Relaxed point defects in NaIrSe2 (R-3m)

Each is one defect in a periodic cell, named by the atoms that it adds and removes. Nearby atoms may have rearranged, and its site needn't be the most stable one. Unless it was free, the lattice is the bulk crystal's, which may come from another functional.

One interstitial H atom (HIr12Na12Se24, charge +1), relaxed in r2SCAN:
49
Lattice="-7.6193 2.1995 -6.5227 -1.9048 -7.6982 -6.5227 -9.5241 1.0998 6.5227" pbc="T T T"
Ir -9.544 -3.254 -9.816
Se -11.445 -2.163 -8.587
Se -7.631 -2.154 -8.568
Se -9.638 -5.394 -8.54
Se -5.623 -5.4 -8.523
Na -15.248 -4.356 -6.556
Na -9.551 -1.066 -6.553
Na -11.485 -4.344 -6.501
Na -7.631 -4.3 -6.514
Na -13.358 -1.107 -6.497
Se -7.635 -6.564 -4.561
Se -3.825 -6.562 -4.543
Se -17.156 -3.304 -4.461
Se -13.342 -3.262 -4.52
Se -9.54 -3.255 -4.532
Se -5.727 -3.265 -4.537
Se -11.433 0.025 -4.536
Se -7.591 0.057 -4.462
Ir -13.335 -5.456 -3.277
Ir -9.533 -5.462 -3.309
Ir -5.729 -5.465 -3.307
Ir -15.24 -2.156 -3.28
Ir -11.435 -2.162 -3.285
Ir -7.631 -2.172 -3.288
Ir -3.817 -2.169 -3.292
Ir -13.345 1.136 -3.314
Ir -9.544 1.143 -3.29
Ir -5.725 1.14 -3.096
Se -11.421 -4.364 -2.054
Se -7.632 -4.371 -2.068
Se -13.336 -1.046 -2.057
Se -15.236 2.242 -2.067
Se -11.451 2.237 -2.072
Se -5.719 -1.18 -2.016
Se -9.534 -1.058 -2.047
Se -1.908 -1.065 -2.043
H -5.761 1.12 -1.532
Na -11.438 -6.562 -0.044
Na -9.531 -3.253 -0.024
Na -13.288 -3.236 0.02
Na -15.239 0.04 -0.049
Na -11.425 0.044 -0.03
Na -7.687 0.002 0.02
Na -3.774 -0.001 0.007
Se -11.433 -2.156 1.996
Se -7.645 -2.173 1.993
Se -9.549 1.133 1.995
Se -13.382 1.16 2.065
Ir -9.533 -1.059 3.233

One interstitial H atom (HIr12Na12Se24, charge -1), loosely relaxed in r2SCAN:
49
Lattice="-7.6193 2.1995 -6.5227 -1.9048 -7.6982 -6.5227 -9.5241 1.0998 6.5227" pbc="T T T"
Ir -9.585 -3.283 -9.731
H -8.445 -6.128 -8.89
Se -5.667 -5.584 -8.63
Se -11.485 -2.144 -8.573
Se -7.631 -2.189 -8.529
Se -10.097 -5.188 -8.169
Na -7.671 -4.475 -6.712
Na -9.502 -1.114 -6.529
Na -15.34 -4.41 -6.449
Na -5.739 -1.041 -6.445
Na -11.71 -4.291 -6.265
Se -7.64 -6.597 -4.564
Se -5.737 -3.309 -4.583
Se -3.833 -6.592 -4.495
Se -13.391 -3.258 -4.487
Se -9.517 -3.292 -4.528
Se -11.421 -0.007 -4.546
Se -7.649 0.078 -4.477
Se -17.216 -3.321 -4.449
Ir -5.562 1.016 -3.459
Ir -3.768 -2.241 -3.378
Ir -13.277 -5.519 -3.341
Ir -9.517 -5.496 -3.296
Ir -5.745 -5.485 -3.304
Ir -11.436 -2.197 -3.283
Ir -7.614 -2.177 -3.305
Ir -13.352 1.099 -3.321
Ir -15.268 -2.214 -3.248
Ir -9.588 1.132 -3.215
Se -7.619 -4.378 -2.052
Se -9.514 -1.117 -2.051
Se -5.623 -1.11 -2.143
Se -1.896 -1.116 -2.096
Se -15.232 2.197 -2.056
Se -11.523 2.231 -2.054
Se -11.42 -4.401 -2.043
Se -13.348 -1.08 -2.044
Na -11.306 -0.027 -0.151
Na -7.562 0.067 -0.196
Na -13.355 -3.279 -0.052
Na -9.513 -3.352 -0.006
Na -5.736 -3.237 -0.036
Na -3.795 -0.015 -0.035
Se -13.082 0.972 1.759
Se -11.381 -2.262 1.961
Se -7.646 -2.234 1.975
Se -9.469 1.058 1.968
Ir -9.516 -1.117 3.228
Na -9.532 1.102 6.511

One interstitial H atom (HIr12Na12Se24, atomic moments summing to 0.8 μB), loosely relaxed in r2SCAN:
49
Lattice="-7.6193 2.1995 -6.5227 -1.9048 -7.6982 -6.5227 -9.5241 1.0998 6.5227" pbc="T T T"
Ir -9.553 -3.267 -9.759
H -8.368 -6.152 -8.562
Se -5.635 -5.514 -8.565
Se -11.452 -2.144 -8.562
Se -7.621 -2.171 -8.529
Se -9.938 -5.232 -8.311
Na -7.607 -4.379 -6.576
Na -15.285 -4.354 -6.499
Na -9.493 -1.066 -6.505
Na -11.598 -4.291 -6.304
Se -7.622 -6.572 -4.545
Se -3.825 -6.564 -4.516
Se -9.504 -3.261 -4.504
Se -5.719 -3.271 -4.54
Se -13.352 -3.247 -4.48
Se -11.408 0.019 -4.52
Se -17.166 -3.303 -4.441
Se -7.606 0.083 -4.45
Ir -13.279 -5.488 -3.305
Ir -9.504 -5.471 -3.281
Ir -5.723 -5.464 -3.289
Ir -11.416 -2.168 -3.262
Ir -7.602 -2.155 -3.267
Ir -3.766 -2.2 -3.327
Ir -13.336 1.125 -3.296
Ir -5.59 1.067 -3.31
Ir -15.238 -2.185 -3.234
Ir -9.555 1.155 -3.233
Se -5.635 -1.109 -2.066
Se -1.875 -1.089 -2.062
Se -11.405 -4.375 -2.032
Se -7.604 -4.363 -2.04
Se -13.322 -1.055 -2.027
Se -9.507 -1.069 -2.023
Se -15.221 2.223 -2.045
Se -11.482 2.247 -2.043
Na -11.352 0.009 -0.069
Na -11.43 -6.565 -0.002
Na -9.504 -3.311 -0.009
Na -5.715 -3.253 -0.004
Na -13.323 -3.248 -0.014
Na -15.237 0.049 0.017
Na -7.595 -0.013 -0.041
Na -3.796 0.014 -0.023
Se -13.2 1.064 1.916
Se -11.381 -2.215 1.986
Se -7.623 -2.211 2.001
Se -9.476 1.094 1.992
Ir -9.502 -1.09 3.241
